Relaxed structures from a DFT study of CH3CH2O adsorbed on Co(0001)

They can include metastable forms and reference structures, such as a clean host or a free molecule. Learned potentials proposed many of the starting structures, and made any amorphous part.

A slab (C2Co64H5O, net moment 104.4 μB), relaxed in rev-vdW-DF2 with the first 32 atoms held:
72
Lattice="9.913 0 0 -4.9565 8.5849 0 0 0 22.5" pbc="T T F"
Co 0 1.431 6
Co 2.478 1.431 6
Co 4.957 1.431 6
Co 7.435 1.431 6
Co -1.239 3.577 6
Co 1.239 3.577 6
Co 3.717 3.577 6
Co 6.196 3.577 6
Co -2.478 5.723 6
Co 0 5.723 6
Co 2.478 5.723 6
Co 4.957 5.723 6
Co -3.717 7.87 6
Co -1.239 7.87 6
Co 1.239 7.87 6
Co 3.717 7.87 6
Co 1.239 0.715 8.001
Co 3.717 0.715 8.001
Co 6.196 0.715 8.001
Co 8.674 0.715 8.001
Co 0 2.862 8.001
Co 2.478 2.862 8.001
Co 4.957 2.862 8.001
Co 7.435 2.862 8.001
Co -1.239 5.008 8.001
Co 1.239 5.008 8.001
Co 3.717 5.008 8.001
Co 6.196 5.008 8.001
Co -2.478 7.154 8.001
Co 0 7.154 8.001
Co 2.478 7.154 8.001
Co 4.957 7.154 8.001
Co 0.013 1.423 10.037
Co 4.962 1.421 10.035
Co 7.445 1.429 10.035
Co -1.232 3.57 10.035
Co 1.244 3.57 10.031
Co 3.729 3.571 10.03
Co 6.207 3.571 10.034
Co -2.468 5.724 10.036
Co 0.007 5.715 10.031
Co 2.487 5.718 10.039
Co 4.969 5.716 10.03
Co 1.25 7.868 10.031
Co 3.726 7.869 10.031
Co 2.488 1.42 10.065
Co -3.703 7.867 10.066
Co -1.233 7.866 10.066
Co 6.206 0.709 11.974
Co 8.678 0.71 11.976
Co 0.006 2.861 11.975
Co 2.484 2.898 11.966
Co 4.963 2.86 11.972
Co 7.441 2.859 11.98
Co -1.228 5.003 11.975
Co 1.246 5.004 11.977
Co 3.727 5.003 11.976
Co 6.199 5.005 11.974
Co 0.044 7.129 11.967
Co 4.928 7.131 11.966
Co 2.486 7.151 11.978
Co 1.214 0.73 12.053
Co 3.757 0.727 12.051
Co -2.47 7.116 12.054
O -2.472 8.583 13.392
C 2.485 0 14.839
H 3.438 1.932 15.033
H 1.651 1.987 15.031
H -1.593 8.003 15.162
H -3.384 8.056 15.162
C 2.527 1.415 15.373
H 2.525 1.399 16.473

A slab (C2Co64H5O, net moment 104.5 μB), relaxed in rev-vdW-DF2 with the first 32 atoms held:
72
Lattice="9.913 0 0 -4.9565 8.5849 0 0 0 22.5" pbc="T T F"
Co 0 1.431 6
Co 2.478 1.431 6
Co 4.957 1.431 6
Co 7.435 1.431 6
Co -1.239 3.577 6
Co 1.239 3.577 6
Co 3.717 3.577 6
Co 6.196 3.577 6
Co -2.478 5.723 6
Co 0 5.723 6
Co 2.478 5.723 6
Co 4.957 5.723 6
Co -3.717 7.87 6
Co -1.239 7.87 6
Co 1.239 7.87 6
Co 3.717 7.87 6
Co 1.239 0.715 8.001
Co 3.717 0.715 8.001
Co 6.196 0.715 8.001
Co 8.674 0.715 8.001
Co 0 2.862 8.001
Co 2.478 2.862 8.001
Co 4.957 2.862 8.001
Co 7.435 2.862 8.001
Co -1.239 5.008 8.001
Co 1.239 5.008 8.001
Co 3.717 5.008 8.001
Co 6.196 5.008 8.001
Co -2.478 7.154 8.001
Co 0 7.154 8.001
Co 2.478 7.154 8.001
Co 4.957 7.154 8.001
Co 0.01 1.428 10.034
Co 2.495 1.424 10.049
Co 7.437 1.423 10.047
Co -1.229 3.574 10.033
Co 1.247 3.573 10.035
Co 3.732 3.566 10.049
Co 6.198 3.566 10.048
Co -2.469 5.718 10.031
Co 0.008 5.717 10.034
Co 2.486 5.717 10.033
Co 4.966 5.719 10.037
Co -3.708 7.865 10.037
Co -1.228 7.874 10.047
Co 1.248 7.872 10.047
Co 3.727 7.865 10.037
Co 4.967 1.425 10.06
Co 1.24 0.709 11.977
Co 3.673 0.687 12.044
Co 6.255 0.683 12.047
Co 8.686 0.709 11.977
Co 0.006 2.854 11.98
Co 2.447 2.88 11.97
Co 4.961 2.914 12.045
Co 7.478 2.878 11.968
Co -1.239 5.008 11.978
Co 1.249 5.007 11.98
Co 3.724 5.011 11.976
Co 6.203 5.008 11.976
Co -2.475 7.148 11.975
Co 0.008 7.11 11.967
Co 2.491 7.147 11.976
Co 4.964 7.15 11.982
O 4.964 1.428 13.354
C 4.966 1.442 14.803
H -0.91 8.08 15.022
H 0.877 8.056 15.023
H 4.078 2.013 15.119
H 5.869 1.99 15.117
C 4.947 0.034 15.355
H 4.947 0.066 16.455

A slab (C2Co64H5O, net moment 104.4 μB), relaxed in rev-vdW-DF2 with the first 32 atoms held:
72
Lattice="9.913 0 0 -4.9565 8.5849 0 0 0 22.5" pbc="T T F"
Co 0 1.431 6
Co 2.478 1.431 6
Co 4.957 1.431 6
Co 7.435 1.431 6
Co -1.239 3.577 6
Co 1.239 3.577 6
Co 3.717 3.577 6
Co 6.196 3.577 6
Co -2.478 5.723 6
Co 0 5.723 6
Co 2.478 5.723 6
Co 4.957 5.723 6
Co -3.717 7.87 6
Co -1.239 7.87 6
Co 1.239 7.87 6
Co 3.717 7.87 6
Co 1.239 0.715 8.001
Co 3.717 0.715 8.001
Co 6.196 0.715 8.001
Co 8.674 0.715 8.001
Co 0 2.862 8.001
Co 2.478 2.862 8.001
Co 4.957 2.862 8.001
Co 7.435 2.862 8.001
Co -1.239 5.008 8.001
Co 1.239 5.008 8.001
Co 3.717 5.008 8.001
Co 6.196 5.008 8.001
Co -2.478 7.154 8.001
Co 0 7.154 8.001
Co 2.478 7.154 8.001
Co 4.957 7.154 8.001
Co 2.49 1.43 10.031
Co 4.965 1.431 10.031
Co 1.244 3.568 10.034
Co 3.727 3.576 10.035
Co 6.209 3.57 10.037
Co -2.473 5.717 10.031
Co 0.012 5.717 10.03
Co 2.489 5.718 10.034
Co 4.963 5.716 10.035
Co -3.711 7.861 10.031
Co -1.23 7.865 10.039
Co 1.251 7.863 10.03
Co 3.728 7.87 10.036
Co 0.006 1.427 10.066
Co 7.449 1.429 10.066
Co -1.23 3.567 10.064
Co 1.283 0.69 11.967
Co 3.724 0.713 11.978
Co 6.167 0.693 11.966
Co 0.039 2.874 12.049
Co 2.489 2.856 11.974
Co 4.961 2.857 11.976
Co -1.234 5.044 11.966
Co 1.245 5.007 11.972
Co 3.723 5.005 11.98
Co 6.201 5.008 11.975
Co 0.01 7.15 11.976
Co 4.967 7.149 11.975
Co -2.472 7.151 11.977
Co 2.482 7.151 11.974
Co 8.682 0.678 12.055
Co 7.409 2.876 12.053
O -1.231 2.146 13.392
C -1.227 2.157 14.838
H -2.048 4.149 15.018
H -0.262 4.085 15.017
H -0.351 1.571 15.162
H 7.773 1.635 15.167
C -1.175 3.575 15.363
H -1.174 3.568 16.463

A slab (C2Co64H5O, net moment 104.5 μB), relaxed in rev-vdW-DF2 with the first 32 atoms held:
72
Lattice="9.913 0 0 -4.9565 8.5849 0 0 0 22.5" pbc="T T F"
Co 0 1.431 6
Co 2.478 1.431 6
Co 4.957 1.431 6
Co 7.435 1.431 6
Co -1.239 3.577 6
Co 1.239 3.577 6
Co 3.717 3.577 6
Co 6.196 3.577 6
Co -2.478 5.723 6
Co 0 5.723 6
Co 2.478 5.723 6
Co 4.957 5.723 6
Co -3.717 7.87 6
Co -1.239 7.87 6
Co 1.239 7.87 6
Co 3.717 7.87 6
Co 1.239 0.715 8.001
Co 3.717 0.715 8.001
Co 6.196 0.715 8.001
Co 8.674 0.715 8.001
Co 0 2.862 8.001
Co 2.478 2.862 8.001
Co 4.957 2.862 8.001
Co 7.435 2.862 8.001
Co -1.239 5.008 8.001
Co 1.239 5.008 8.001
Co 3.717 5.008 8.001
Co 6.196 5.008 8.001
Co -2.478 7.154 8.001
Co 0 7.154 8.001
Co 2.478 7.154 8.001
Co 4.957 7.154 8.001
Co 0.008 1.426 10.035
Co 2.493 1.42 10.049
Co 4.959 1.419 10.048
Co 7.445 1.427 10.033
Co -1.23 3.57 10.034
Co 1.247 3.57 10.033
Co 3.727 3.572 10.037
Co 6.206 3.572 10.031
Co -2.466 5.728 10.047
Co 0.009 5.726 10.047
Co 2.488 5.718 10.037
Co 4.966 5.718 10.036
Co -3.701 7.863 10.048
Co 1.242 7.861 10.047
Co 3.728 7.866 10.033
Co -1.229 7.864 10.06
Co 1.208 0.734 11.97
Co 6.239 0.731 11.968
Co 8.68 0.708 11.98
Co 3.722 0.768 12.044
Co 0.01 2.86 11.98
Co 2.485 2.864 11.976
Co 4.964 2.862 11.976
Co 7.435 2.861 11.978
Co -1.23 4.963 11.967
Co 1.253 5.001 11.976
Co 3.726 5.003 11.982
Co 6.199 5.002 11.974
Co -2.523 7.125 12.043
Co 0.06 7.12 12.047
Co 2.491 7.147 11.977
Co 4.958 7.148 11.977
O -1.233 7.867 13.352
C -1.238 7.882 14.8
H -0.409 5.895 15.021
H -2.195 5.953 15.017
H -0.327 8.414 15.12
H -2.117 8.469 15.112
C -1.285 6.474 15.352
H -1.286 6.505 16.452

A slab (C2Co64H5O, net moment 104.4 μB), relaxed in rev-vdW-DF2 with the first 32 atoms held:
72
Lattice="9.913 0 0 -4.9565 8.5849 0 0 0 22.5" pbc="T T F"
Co 0 1.431 6
Co 2.478 1.431 6
Co 4.957 1.431 6
Co 7.435 1.431 6
Co -1.239 3.577 6
Co 1.239 3.577 6
Co 3.717 3.577 6
Co 6.196 3.577 6
Co -2.478 5.723 6
Co 0 5.723 6
Co 2.478 5.723 6
Co 4.957 5.723 6
Co -3.717 7.87 6
Co -1.239 7.87 6
Co 1.239 7.87 6
Co 3.717 7.87 6
Co 1.239 0.715 8.001
Co 3.717 0.715 8.001
Co 6.196 0.715 8.001
Co 8.674 0.715 8.001
Co 0 2.862 8.001
Co 2.478 2.862 8.001
Co 4.957 2.862 8.001
Co 7.435 2.862 8.001
Co -1.239 5.008 8.001
Co 1.239 5.008 8.001
Co 3.717 5.008 8.001
Co 6.196 5.008 8.001
Co -2.478 7.154 8.001
Co 0 7.154 8.001
Co 2.478 7.154 8.001
Co 4.957 7.154 8.001
Co 0.008 1.43 10.031
Co 7.446 1.43 10.031
Co -1.23 3.575 10.035
Co 1.252 3.569 10.037
Co 6.2 3.568 10.035
Co -2.468 5.718 10.034
Co 0.006 5.716 10.035
Co 2.483 5.717 10.031
Co 4.968 5.717 10.03
Co -3.706 7.863 10.03
Co -1.229 7.87 10.036
Co 1.245 7.861 10.031
Co 3.726 7.865 10.039
Co 2.492 1.429 10.066
Co 4.962 1.428 10.067
Co 3.726 3.566 10.065
Co 1.21 0.693 11.966
Co 6.239 0.69 11.968
Co 8.681 0.712 11.978
Co 0.004 2.856 11.976
Co 7.444 2.856 11.974
Co -1.234 5.005 11.98
Co 1.244 5.007 11.974
Co 3.722 5.044 11.966
Co 6.201 5.007 11.972
Co 0.01 7.149 11.975
Co 4.966 7.149 11.976
Co -2.475 7.151 11.974
Co 2.484 7.15 11.977
Co 3.725 0.677 12.054
Co 2.452 2.876 12.052
Co 4.995 2.874 12.052
O 3.721 2.144 13.392
C 3.711 2.146 14.839
H 2.802 4.1 15.028
H 4.589 4.114 15.036
H 2.817 1.585 15.156
H 4.608 1.597 15.167
C 3.698 3.562 15.373
H 3.693 3.546 16.473
